Relaxed surfaces of Sr3Fe4YSn12 (Pm-3n)

Miller indices refer to the conventional cell with roughly a = 9.8 Å. A slab's termination, or an adsorbate's site, needn't be the most stable one. Unless it was free, the lattice is the bulk crystal's, which may come from another functional.

A (110) slab (16 Fe, 48 Sn, 12 Sr and 4 Y atoms, net moment 2.2 μB), relaxed in r2SCAN with the first 34 atoms held:
80
Lattice="9.8668 0 0 0 13.9231 0 0 0 28.177" pbc="T T F"
Y 0 0 11.405
Fe 2.467 3.481 11.415
Fe 7.4 3.481 11.415
Y 4.933 6.962 11.405
Fe 2.467 10.442 11.394
Fe 7.4 10.442 11.394
Sn 0 3.257 12.447
Sn 4.933 3.705 12.447
Sn 3.021 1.084 12.489
Sn 6.846 1.084 12.489
Sn 1.913 5.877 12.489
Sn 7.954 5.877 12.489
Sr 0 8.726 13.169
Sr 4.933 12.159 13.169
Sn 3.38 9.072 13.515
Sn 6.487 9.072 13.515
Sn 1.554 11.812 13.515
Sn 8.313 11.812 13.515
Sn 0 1.042 14.662
Sn 4.933 5.919 14.662
Fe 2.467 0.01 14.885
Fe 7.4 0.01 14.885
Sr 2.467 3.481 14.885
Sr 7.4 3.481 14.885
Fe 2.467 6.951 14.885
Fe 7.4 6.951 14.885
Sn 4.933 1.042 15.109
Sn 0 5.919 15.109
Sn 1.554 9.072 16.255
Sn 8.313 9.072 16.255
Sn 3.38 11.812 16.255
Sn 6.487 11.812 16.255
Sr 4.933 8.726 16.602
Sr 0 12.159 16.602
Sn 0 7.95 7.545
Sn 4.933 12.934 7.545
Sr 2.467 10.442 7.708
Sr 7.4 10.442 7.708
Fe 2.476 7.033 8.121
Fe 7.391 7.033 8.121
Sn 4.933 7.945 8.062
Sn 0 12.94 8.062
Fe 2.457 13.852 8.121
Fe 7.409 13.852 8.121
Sn 1.528 2.146 9.222
Sn 8.339 2.146 9.222
Sn 3.406 4.816 9.222
Sn 6.461 4.816 9.222
Sr 4.933 1.719 9.576
Sr 0 5.243 9.576
Sn 1.697 8.163 10.33
Sn 8.17 8.163 10.33
Sn 4.933 9.998 10.272
Sn 0 10.887 10.272
Sn 3.237 12.722 10.33
Sn 6.63 12.722 10.33
Sn 1.847 1.031 17.35
Sn 8.02 1.031 17.35
Sn 3.086 5.93 17.35
Sn 6.781 5.93 17.35
Sn 4.933 3.183 17.48
Sn 0 3.779 17.48
Y 0 7.216 18.211
Y 4.933 13.669 18.211
Fe 2.467 3.481 18.301
Fe 7.4 3.481 18.301
Fe 2.467 10.442 18.414
Fe 7.4 10.442 18.414
Sn 0 10.229 19.488
Sn 4.933 10.656 19.488
Sn 3.135 8.133 19.626
Sn 6.732 8.133 19.626
Sn 1.799 12.752 19.626
Sn 8.068 12.752 19.626
Sn 3.479 1.874 20.213
Sn 6.388 1.874 20.213
Sn 1.455 5.087 20.213
Sn 8.412 5.087 20.213
Sr 0 1.628 20.337
Sr 4.933 5.334 20.337

A (110) slab (16 Fe, 48 Sn, 12 Sr and 4 Y atoms), relaxed in r2SCAN with the first 30 atoms held:
80
Lattice="9.8668 0 0 0 13.9231 0 0 0 29.3231" pbc="T T F"
Sn 1.554 9.072 12.551
Sn 8.313 9.072 12.551
Sn 3.38 11.812 12.551
Sn 6.487 11.812 12.551
Sr 4.933 8.726 12.897
Sr 0 12.159 12.897
Sn 1.913 1.084 13.577
Sn 7.954 1.084 13.577
Sn 4.933 3.257 13.619
Sn 0 3.705 13.619
Sn 3.021 5.877 13.577
Sn 6.846 5.877 13.577
Y 4.933 0 14.662
Fe 2.467 3.481 14.651
Fe 7.4 3.481 14.651
Y 0 6.962 14.662
Fe 2.467 10.442 14.672
Fe 7.4 10.442 14.672
Sn 3.021 8.046 15.746
Sn 6.846 8.046 15.746
Sn 0 10.218 15.704
Sn 4.933 10.666 15.704
Sn 1.913 12.839 15.746
Sn 7.954 12.839 15.746
Sr 0 1.764 16.426
Sr 4.933 5.197 16.426
Sn 3.38 2.111 16.772
Sn 6.487 2.111 16.772
Sn 1.554 4.851 16.772
Sn 8.313 4.851 16.772
Fe 2.477 3.466 8.043
Fe 7.39 3.466 8.043
Y 4.933 6.054 8.399
Sn 2.849 0.768 8.572
Sn 7.018 0.768 8.572
Sn 4.933 3.04 8.746
Sn 0 3.075 8.669
Sn 1.713 5.926 8.727
Sn 8.153 5.926 8.727
Sr 4.933 11.884 9.196
Sr 0 8.904 9.305
Sn 3.448 8.787 9.655
Sn 6.418 8.787 9.655
Sn 1.581 11.849 9.865
Sn 8.286 11.849 9.865
Sn 0 0.868 10.758
Sn 4.933 0.994 11.081
Sr 2.455 3.397 11.126
Sr 7.412 3.397 11.126
Fe 2.457 6.91 11.193
Fe 7.41 6.91 11.193
Fe 2.471 13.911 11.199
Fe 7.395 13.911 11.199
Sn 4.933 5.729 11.317
Sn 0 5.902 11.399
Sn 4.933 12.864 17.924
Sn 0 12.691 18.006
Fe 2.462 6.949 18.124
Fe 7.405 6.949 18.124
Fe 2.476 13.872 18.13
Fe 7.39 13.872 18.13
Sn 0 7.955 18.242
Sr 2.478 10.359 18.197
Sr 7.388 10.359 18.197
Sn 4.933 7.83 18.565
Sn 3.353 4.887 19.459
Sn 6.514 4.887 19.459
Sn 1.485 1.825 19.668
Sn 8.382 1.825 19.668
Sr 4.933 1.942 20.018
Sr 0 4.922 20.127
Sn 0 10.002 20.578
Sn 3.22 12.887 20.596
Sn 6.647 12.887 20.596
Sn 4.933 10.036 20.654
Sn 2.085 7.73 20.751
Sn 7.782 7.73 20.751
Y 0 13.015 20.924
Fe 2.456 10.428 21.281
Fe 7.41 10.428 21.281
